Relaxed structures: Cmcm LaRh(001) on P21/c LaTaO4(100)

4 cells of LaRh(001) on 2 of LaTaO4(100), with [100] along [001]; the film is strained by −1.7% and −3.4% in the plane and +5.0% along its normal. The learned potential PET-MAD placed the film on the substrate, for up to three pairs of terminations. DFT then relaxed up to 6 Å on each side of the interface, with the rest of the substrate held and the rest of the film rigid, and the same atoms of each slab alone.

The interface (48 La, 96 O, 24 Rh and 24 Ta atoms), relaxed in r2SCAN+rVV10:
192
Lattice="0 7.7989 0 -11.1223 0 0 0 0 48" pbc="T T F"
O -11.079 1.826 7.324
O -5.517 1.826 7.324
O -8.385 5.723 7.324
O -2.824 5.723 7.324
O -8.281 1.549 7.64
O -2.72 1.549 7.64
O -5.62 5.449 7.64
O -0.059 5.449 7.64
La -7.017 3.585 7.936
La -1.456 3.585 7.936
La -6.885 7.484 7.944
La -1.324 7.484 7.944
Ta -9.809 1.712 8.751
Ta -4.247 1.712 8.751
O -9.312 3.674 8.845
O -3.75 3.674 8.845
Ta -9.654 5.61 8.752
Ta -4.093 5.61 8.752
O -10.151 7.573 8.842
O -4.59 7.573 8.842
O -6.008 2.254 9.773
O -0.446 2.254 9.773
O -7.895 6.155 9.774
O -2.334 6.155 9.774
O -8.781 1.475 10.483
O -3.22 1.475 10.483
O -10.682 5.376 10.485
O -5.121 5.376 10.485
O -6.486 0.027 11.374
O -0.924 0.027 11.374
Ta -7.049 1.917 11.393
Ta -1.488 1.917 11.393
O -7.417 3.927 11.376
O -1.855 3.927 11.376
Ta -6.853 5.817 11.394
Ta -1.292 5.817 11.394
La -9.851 0.104 12.703
La -4.29 0.104 12.703
O -5.617 2.197 12.654
O -0.056 2.197 12.654
La -9.613 4.004 12.703
La -4.052 4.004 12.703
O -8.286 6.096 12.654
O -2.725 6.096 12.654
O -8.25 1.884 12.996
O -2.689 1.884 12.996
O -5.653 5.783 12.996
O -0.092 5.783 12.996
O -11.03 0.253 14.747
O -5.469 0.253 14.747
O -8.434 4.153 14.747
O -2.873 4.153 14.747
La -7.07 2.033 15.04
La -1.509 2.033 15.04
La -6.833 5.932 15.04
La -1.271 5.932 15.04
O -11.067 3.839 15.089
O -5.506 3.839 15.089
O -8.397 7.739 15.089
O -2.836 7.739 15.089
Ta -9.821 0.177 16.352
Ta -4.26 0.177 16.352
O -9.263 2.111 16.357
O -3.702 2.111 16.357
Ta -9.643 4.077 16.352
Ta -4.082 4.077 16.352
O -10.201 6.011 16.357
O -4.64 6.011 16.357
O -6.032 0.714 17.201
O -0.471 0.714 17.201
O -7.871 4.613 17.201
O -2.31 4.613 17.201
O -10.651 3.814 18.008
O -5.09 3.814 18.008
O -8.813 7.713 18.008
O -3.252 7.713 18.008
Ta -7.04 0.451 18.858
Ta -1.479 0.451 18.858
O -7.421 2.416 18.852
O -1.86 2.416 18.852
Ta -6.863 4.35 18.858
Ta -1.301 4.35 18.858
O -6.482 6.316 18.852
O -0.921 6.316 18.852
O -5.617 0.688 20.121
O -0.056 0.688 20.121
O -8.286 4.587 20.121
O -2.725 4.587 20.121
La -9.613 2.494 20.169
La -4.052 2.494 20.169
La -9.851 6.394 20.169
La -4.29 6.394 20.169
O -8.25 0.375 20.462
O -2.689 0.375 20.462
O -5.653 4.274 20.462
O -0.092 4.274 20.462
O -8.434 2.643 22.213
O -2.873 2.643 22.213
O -11.03 6.543 22.213
O -5.469 6.543 22.213
La -7.07 0.524 22.506
La -1.509 0.524 22.506
La -6.833 4.423 22.506
La -1.271 4.423 22.506
O -11.067 2.33 22.555
O -5.506 2.33 22.555
O -8.397 6.23 22.555
O -2.836 6.23 22.555
O -9.26 0.597 23.821
O -3.716 0.602 23.821
Ta -9.644 2.574 23.818
Ta -4.085 2.571 23.815
O -10.19 4.499 23.827
O -4.635 4.5 23.819
Ta -9.817 6.476 23.818
Ta -4.263 6.47 23.816
O -7.87 3.081 24.683
O -2.313 3.079 24.67
O -6.036 6.973 24.683
O -0.468 6.989 24.667
O -10.672 2.276 25.451
O -5.084 2.318 25.481
O -8.809 6.2 25.482
O -3.252 6.213 25.466
O -7.418 0.871 26.324
Ta -6.854 2.746 26.335
Ta -1.309 2.781 26.321
O -0.916 4.77 26.286
Ta -7.031 6.664 26.346
Ta -1.487 6.657 26.315
O -1.846 0.866 26.365
O -6.495 4.767 26.38
La -9.615 0.953 27.62
O -8.303 3.054 27.602
O -2.711 3.051 27.638
La -9.853 4.861 27.587
O -0.043 6.938 27.594
O -5.598 6.96 27.619
La -3.994 0.926 27.67
La -4.338 4.821 27.701
O -0.099 2.761 27.889
O -2.621 6.505 27.931
O -5.718 2.64 27.965
O -8.197 6.654 27.957
La -1.332 2.803 29.91
La -7.141 3.111 29.887
La -1.209 6.721 29.873
La -6.847 7.052 29.928
Rh -3.585 0.606 30.427
Rh -9.762 1.219 30.478
Rh -4.837 4.794 30.514
Rh -10.114 4.958 30.478
Rh -7.16 5.374 32.131
Rh -1.308 0.674 32.182
Rh -7.225 1.486 32.165
La -4.195 2.404 32.242
Rh -1.491 4.466 32.19
La -3.954 6.28 32.433
La -9.631 7.298 32.388
La -9.69 3.413 32.497
Rh -3.417 0.216 34.398
La -6.561 3.864 34.432
Rh -3.458 4.005 34.425
La -6.566 7.761 34.441
Rh -8.998 1.833 34.521
La -1.063 2.047 34.474
Rh -8.973 5.742 34.467
La -1.013 5.948 34.486
Rh -7.07 1.945 36.585
La -4.041 1.92 36.612
La -9.602 3.87 36.612
Rh -1.509 3.895 36.585
Rh -7.07 5.845 36.585
La -4.041 5.819 36.612
La -9.602 7.769 36.612
Rh -1.509 7.795 36.585
La -6.515 0.089 38.722
Rh -9.142 1.893 38.715
La -0.954 2.038 38.722
Rh -3.581 3.842 38.715
La -6.515 3.988 38.722
Rh -9.142 5.792 38.715
La -0.954 5.938 38.722
Rh -3.581 7.742 38.715
Rh -1.675 0.355 40.692
Rh -7.236 2.305 40.692
Rh -1.675 4.255 40.692
Rh -7.236 6.204 40.692
La -9.352 0.031 40.842
La -3.791 1.98 40.842
La -9.352 3.93 40.842
La -3.791 5.88 40.842

The strained slab of Cmcm LaRh(001) alone (24 La and 24 Rh atoms), relaxed in r2SCAN+rVV10:
48
Lattice="0 7.7989 0 -11.1223 0 0 0 0 24" pbc="T T F"
Rh -9.522 1.465 6.74
La -0.795 1.834 6.67
La -6.332 3.961 6.677
La -1.089 5.888 6.689
La -6.711 7.691 6.707
Rh -3.927 4.298 6.754
Rh -8.835 6.38 6.794
Rh -3.176 7.225 6.805
Rh -7.143 1.958 8.569
Rh -1.569 3.836 8.556
La -4.026 1.915 8.691
La -9.577 3.864 8.671
Rh -7.117 5.793 8.946
La -4.09 5.802 9.031
Rh -1.553 7.798 8.992
La -9.675 7.773 9.053
La -0.957 2.004 10.944
Rh -9.044 2.052 10.925
Rh -3.489 3.743 10.931
La -6.526 0.015 10.972
Rh -3.545 0.105 10.999
La -6.517 3.81 10.954
Rh -9.101 5.674 10.988
La -0.963 5.775 10.982
Rh -7.055 1.929 13.065
La -4.026 1.904 13.092
La -9.587 3.854 13.092
Rh -1.494 3.879 13.065
Rh -7.055 5.829 13.065
La -4.026 5.803 13.092
La -9.587 7.753 13.092
Rh -1.494 7.779 13.065
La -6.5 0.073 15.202
Rh -9.128 1.877 15.196
La -0.939 2.022 15.202
Rh -3.567 3.827 15.196
La -6.5 3.972 15.202
Rh -9.128 5.776 15.196
La -0.939 5.922 15.202
Rh -3.567 7.726 15.196
Rh -1.661 0.339 17.172
Rh -7.222 2.289 17.172
Rh -1.661 4.239 17.172
Rh -7.222 6.188 17.172
La -9.338 0.015 17.322
La -3.777 1.964 17.322
La -9.338 3.914 17.322
La -3.777 5.864 17.322
